Relaxed structures: amorphous Fe62Co21B17

A learned potential made each cell by melting and quenching, and DFT then relaxed it at 0 K.

A cell of the glass, with its volume free (17 B, 21 Co and 62 Fe atoms), relaxed in r2SCAN:
100
Lattice="10.2011 0 0 0 10.2011 0 0 0 10.2011" pbc="T T T"
Fe 2.15 0.172 0.236
Fe 6.301 2.503 0.198
Co 5.549 0.112 0.254
Co 3.789 2.012 0.383
Co 1.303 2.424 0.554
Fe 0.39 4.607 0.646
Fe 4.198 8.3 0.713
Fe 7.772 8.989 0.709
Fe 6.909 5.074 0.83
B 6.292 7.347 0.77
Fe 0.129 7.159 0.949
Co 2.741 6.194 1.083
Fe 8.541 3.042 1.319
Fe 9.759 0.855 1.39
Fe 4.641 4.094 1.402
Co 7.221 0.901 1.679
B 5.233 1.592 1.835
B 9.668 8.948 1.909
Co 3.866 0.071 1.984
Co 1.577 8.794 1.957
Co 2.457 3.852 2.173
Fe 5.183 6.384 2.185
Co 7.722 7.149 2.176
Co 9.149 5.389 2.299
Fe 6.479 3.067 2.59
Fe 5.842 8.823 2.598
Fe 1.89 1.368 2.663
Fe 0.227 3.333 2.86
Fe 1.25 5.971 2.871
B 3.31 5.661 3.005
Fe 3.448 7.836 3.105
Fe 8.065 9.494 3.086
Fe 4.045 2.322 3.429
B 8.385 3.786 3.371
Fe 6.994 5.252 3.503
Co 9.878 7.685 3.529
Fe 8.397 1.724 3.696
Fe 0.052 10.192 3.775
Fe 6.084 0.858 3.87
Co 4.644 4.61 3.915
Fe 3.807 10.123 4.203
Fe 5.378 6.981 4.545
Co 7.698 7.492 4.518
B 1.852 0.473 4.583
Fe 2.081 4.258 4.559
Fe 9.646 5.324 4.698
B 1.056 6.645 4.804
Fe 1.813 8.577 4.768
Fe 0.538 2.37 4.937
Fe 6.223 3.177 4.927
Fe 3.111 6.366 5.206
B 4.046 3.314 5.363
Co 8.585 3.431 5.406
B 3.867 8.305 5.36
Fe 8.333 9.594 5.385
Fe 5.855 9.337 5.511
B 9.168 1.251 5.633
Co 2.714 1.892 5.609
Fe 7.272 5.692 5.873
Fe 9.973 7.859 6.001
Co 0.713 0.357 6.217
Fe 7.232 1.411 6.22
Fe 4.924 4.916 6.329
B 0.337 3.867 6.374
Co 3.303 9.966 6.48
Fe 1.144 5.801 6.651
Fe 4.897 1.903 6.772
Fe 5.133 7.516 6.94
B 1.153 2.278 7.004
Fe 2.704 3.89 7.06
Co 6.894 3.72 7.159
Fe 2.612 7.732 7.186
Fe 7.721 7.736 7.163
Fe 9.071 2.412 7.517
Fe 9.101 5.24 7.462
Fe 9.114 9.954 7.544
Fe 6.526 10.063 7.861
Co 3.586 5.796 8.013
Fe 1.454 9.518 8.078
Fe 2.842 1.747 8.336
B 6.638 2.068 8.281
Fe 6.52 5.789 8.317
Co 10.073 7.602 8.315
Fe 0.683 3.683 8.518
Fe 4.991 3.715 8.75
Fe 4.027 9.739 8.657
B 4.085 7.673 8.799
Fe 0.471 1.213 8.893
B 5.051 1.456 8.915
B 8.146 8.801 8.911
Co 1.249 5.879 9.029
Fe 7.998 3.814 9.225
Fe 6.124 8.149 9.161
Fe 8.12 0.964 9.527
Fe 8.353 6.662 9.735
Fe 2.152 7.922 9.706
Fe 2.789 4.162 9.836
B 9.614 2.639 9.853
Fe 4.774 6.048 9.991
Fe 9.99 9.236 9.964

A cell of the glass, with its volume free (17 B, 21 Co and 62 Fe atoms), relaxed in r2SCAN:
100
Lattice="10.1964 0 0 0 10.1964 0 0 0 10.1964" pbc="T T T"
B 2.885 1.086 0.002
Fe 6.968 3.031 0.019
Fe 1.219 7.022 0.179
Fe 8.869 7.034 0.168
Co 4.632 2.108 0.262
Co 6.211 8.088 0.289
Co 9.932 2.626 0.624
B 5.128 6.357 0.631
Fe 8.288 0.989 1.002
Fe 3.355 5.248 1.037
Fe 6.023 0.192 1.081
Co 1.03 4.838 1.115
Fe 8.761 4.765 1.081
Fe 10.006 9.095 1.057
Fe 1.169 0.941 1.265
Fe 3.731 8.065 1.346
Fe 6.049 4.569 1.639
Co 3.665 0.265 1.714
Fe 2.781 2.745 1.897
Fe 7.074 6.673 1.955
B 2.113 6.706 2.077
Fe 7.991 8.947 2.209
Fe 5.453 2.173 2.416
Fe 8.059 2.881 2.423
Fe 10 6.904 2.4
Fe 1.683 8.816 2.399
Fe 5.658 8.767 2.829
Fe 0.549 2.948 2.901
Fe 4.509 6.472 2.854
Fe 9.697 0.691 3.048
B 10.19 4.951 2.992
Fe 4.251 4.138 3.209
B 3.503 9.074 3.328
Co 1.967 5.147 3.415
Fe 2.188 0.874 3.518
Fe 7.181 0.947 3.491
B 6.42 3.733 3.511
Fe 8.233 5.047 3.5
B 3.846 2.169 3.771
Fe 7.937 7.386 4.137
Fe 4.716 0.348 4.162
Fe 2.325 7.283 4.232
B 8.487 9.47 4.154
B 9.208 2.341 4.299
Fe 0.216 8.874 4.256
Co 6.136 5.566 4.426
Fe 2.468 3.345 4.764
Fe 0.015 6.38 4.834
Fe 4.619 8.012 4.808
Co 10.185 4.057 4.928
Co 5.147 3.172 5.135
Co 7.561 3.214 5.075
Fe 6.699 9.39 5.073
Co 0.755 1.536 5.238
Fe 2.594 9.492 5.312
Co 8.577 0.803 5.404
Fe 3.999 5.553 5.352
Fe 3.464 1.465 5.873
Fe 8.253 5.501 6.089
Fe 8.921 8.265 6.144
Fe 6.046 1.294 6.181
Fe 6.41 7.401 6.231
Fe 1.826 5.448 6.32
Fe 1.073 7.976 6.414
Co 9.241 2.882 6.801
Fe 3.437 7.47 6.838
B 10.153 4.649 6.947
Co 4.867 9.472 6.916
B 1.803 1.003 6.985
Fe 6.017 5.225 6.991
B 7.848 1.454 7.147
Fe 1.52 3.058 7.06
Fe 3.903 3.639 7.134
Fe 10.019 0.353 7.213
Co 7.618 9.695 7.374
Fe 6.81 3.174 7.6
B 4.027 5.651 7.646
Co 10.111 6.443 7.815
Fe 2.461 9.465 7.787
Co 3.64 1.413 8.224
Fe 7.816 7.294 8.191
B 1.738 7.479 8.343
Co 5.399 7.144 8.372
Fe 8.386 4.732 8.453
Fe 10.152 8.684 8.64
B 6.246 8.943 8.592
B 5.133 2.762 8.664
Co 2.217 5.371 8.653
Fe 6.268 0.936 8.807
Co 1.245 1.304 8.95
Fe 8.764 1.903 8.911
Fe 0.321 4.007 9.049
Fe 4.826 4.698 9.346
Fe 3.499 7.139 9.451
Fe 4.409 9.647 9.477
Fe 2.591 3.225 9.636
Fe 8.07 9.388 9.73
B 9.922 0.398 9.844
Co 6.863 5.728 9.799
Fe 2.025 9.275 10.085

A cell of the glass, with its volume free (17 B, 21 Co and 62 Fe atoms), relaxed in r2SCAN:
100
Lattice="10.1998 0 0 0 10.1998 0 0 0 10.1998" pbc="T T T"
Fe 8.606 8.463 0.011
Co 7.626 0.505 0.218
Fe 4.197 2.888 0.231
Fe 5.03 0.282 0.293
Fe 4.267 5.298 0.341
Fe 6.434 6.802 0.453
Fe 8.405 5.444 0.657
Fe 0.604 1.923 0.812
Fe 0.68 8.24 0.764
B 1.156 10.168 1.246
Fe 8.398 2.597 1.329
Co 6.467 4.275 1.386
Fe 2.074 3.714 1.521
B 10.041 3.835 1.6
Co 2.823 9.033 1.608
Co 5.955 2.044 1.806
Fe 0.597 5.684 1.798
Co 6.971 8.756 1.812
Fe 9.282 0.011 1.946
Co 3.413 1.549 1.997
Fe 4.791 7.71 2.105
B 5.232 5.677 2.213
Fe 9.122 7.401 2.248
Co 2.985 6.093 2.495
B 1.53 7.463 2.497
Fe 4.11 3.927 2.744
Fe 4.786 10.031 2.661
Co 7.049 6.499 2.882
Co 7.25 0.477 2.97
Fe 1.464 0.923 3.043
Fe 8.782 4.732 3.07
Co 0.621 9.028 3.249
Fe 0.051 2.74 3.279
B 2.657 2.577 3.594
Fe 7.855 2.565 3.946
Fe 6.137 4.361 3.866
Fe 5.352 1.855 3.977
Fe 1.667 4.361 3.951
Co 4.996 6.44 4.116
Fe 0.507 6.677 4.164
Fe 2.895 8.429 4.167
B 8.548 6.383 4.276
Fe 5.839 8.718 4.259
Fe 8.327 8.582 4.375
Fe 9.488 0.636 4.529
Fe 3.348 0.715 4.595
B 1.368 10.183 4.92
Fe 3.05 5.894 4.992
Fe 1.431 2.131 5.343
Fe 3.917 3.225 5.251
Fe 7.003 0.633 5.416
Co 9.953 4.076 5.414
B 6.314 2.892 5.51
Co 7.707 4.53 5.567
Fe 6.927 6.901 5.601
Co 0.193 8.691 5.601
B 1.081 5.531 5.735
B 4.65 9.689 5.801
Co 4.368 7.708 6.068
Fe 9.372 6.382 6.204
Fe 5.157 5.056 6.298
Fe 8.571 2.148 6.402
Co 4.895 1.354 6.526
B 8.463 8.234 6.509
Fe 2.343 4.192 6.618
Fe 1.863 7.233 6.591
Fe 2.527 9.584 6.576
Fe 6.457 8.952 6.775
Co 0.289 0.665 6.913
B 7.007 5.51 7.191
Co 6.736 3.227 7.416
Fe 2.743 1.744 7.479
Fe 0.398 3.077 7.459
B 3.52 7.83 7.835
Fe 8.468 9.867 7.85
Fe 0.821 5.531 7.921
Fe 0.006 8.264 7.932
Fe 8.676 4.588 8.003
Fe 5.55 6.971 8.034
Fe 6.532 0.891 8.14
Co 4.427 3.491 8.094
Fe 3.399 5.796 8.116
Fe 4.368 9.668 8.136
Fe 7.941 7.098 8.243
B 1.658 0.069 8.313
B 4.516 1.515 8.756
B 1.001 1.697 8.847
Fe 8.914 2.021 8.956
Fe 2.044 8.398 9.05
Fe 6.268 4.916 9.086
Fe 2.227 3.632 9.171
Fe 6.462 8.882 9.299
Fe 0.028 0.007 9.645
Co 9.937 6.55 9.626
Fe 6.404 2.5 9.751
B 7.983 3.78 9.789
Co 0.019 4.038 9.861
Fe 4.129 7.824 9.947
Fe 2.673 0.817 9.984
Fe 2.031 6.036 10.152

A cell of the glass, with its volume free (17 B, 21 Co and 62 Fe atoms), relaxed in r2SCAN:
100
Lattice="10.2072 0 0 0 10.2072 0 0 0 10.2072" pbc="T T T"
Fe 1.788 4.833 0.107
Fe 3.313 8.46 0.527
Co 4.29 2.22 0.63
Fe 9.751 6.143 0.766
Fe 0.732 8.729 0.77
Co 8.007 2.58 0.867
Fe 6.101 4.154 0.995
Fe 5.843 8.362 1.048
Fe 8.454 8.158 1.225
Co 1.991 2.737 1.294
B 8.311 4.654 1.329
Co 4.379 6.153 1.329
Co 7.012 6.234 1.32
Fe 2.025 6.736 1.525
Co 10.086 1.341 1.697
Co 4.778 0.078 1.918
Fe 2.326 0.124 1.963
Fe 7.372 0.108 1.982
Fe 10.084 3.873 2.043
Fe 3.896 4.028 2.132
B 1.892 4.75 2.137
B 0.065 7.481 2.375
Fe 5.881 2.158 2.52
Fe 9.692 9.476 2.618
B 8.211 1.83 2.774
B 1.43 1.814 3.006
Co 3.558 1.863 3.147
Fe 7.653 3.935 3.08
Fe 8.684 6.074 3.065
Fe 4.329 8.062 3.072
Fe 5.728 5.804 3.285
Co 0.781 5.892 3.431
Fe 7.146 8.087 3.404
Fe 1.81 8.265 3.402
Fe 3.211 5.872 3.65
Fe 1.814 3.638 3.796
Fe 9.766 2.284 4.01
Fe 0.902 0.189 4.098
B 9.864 4.354 4.082
Fe 5.914 9.995 4.176
Fe 3.41 9.991 4.28
Fe 8.407 0.086 4.418
Fe 7.056 2.054 4.588
Co 4.263 3.649 4.556
B 6.306 4.164 4.626
Fe 9.711 7.955 4.556
B 1.521 6.901 4.926
B 5.58 7.603 4.926
Fe 7.282 6.176 5.111
Fe 2.283 1.875 5.399
Fe 8.309 4.05 5.398
Fe 4.783 1.564 5.562
Fe 3.452 7.507 5.556
B 0.249 1.186 5.708
Co 4.992 5.503 5.723
Fe 9.889 5.795 5.749
Fe 2.336 5.077 5.765
Fe 0.46 3.375 5.924
Fe 7.434 8.433 5.932
Fe 1.841 9.466 6.145
Fe 4.779 9.433 6.337
Co 9.642 9.649 6.307
Co 8.709 1.906 6.352
Fe 6.341 3.386 6.588
Fe 6.918 0.496 6.728
Fe 1.28 7.229 6.898
Fe 3.931 3.496 7.108
Fe 5.571 7.292 7.126
B 2.047 2.843 7.171
Fe 7.318 5.601 7.441
Fe 3.043 0.826 7.546
Fe 9.189 4.017 7.693
B 5.215 5.125 7.746
Co 3.384 6.057 7.734
Fe 0.521 1.609 7.819
B 9.016 0.526 7.861
Co 1.383 4.609 7.888
Co 5.231 1.522 8.089
Co 9.448 6.63 8.098
Fe 3.243 8.425 8.15
Co 8.12 9.062 8.238
Fe 0.579 9.242 8.392
Fe 8.005 2.159 8.659
Fe 5.7 9.167 8.751
Co 6.123 3.595 8.931
Fe 2.601 2.645 9.151
B 10.192 5.108 9.225
Fe 1.289 6.977 9.268
Fe 5.275 6.572 9.413
Fe 7.513 7.235 9.437
Fe 4.032 4.455 9.554
Co 8.074 4.836 9.588
B 9.533 8.038 9.607
Co 3.887 0.225 9.744
B 3.204 6.509 9.829
Fe 0.002 3.001 9.879
Fe 9.12 0.255 10.039
Fe 1.518 0.676 9.957
Fe 6.347 1.003 10.157
B 7.295 9.341 10.167
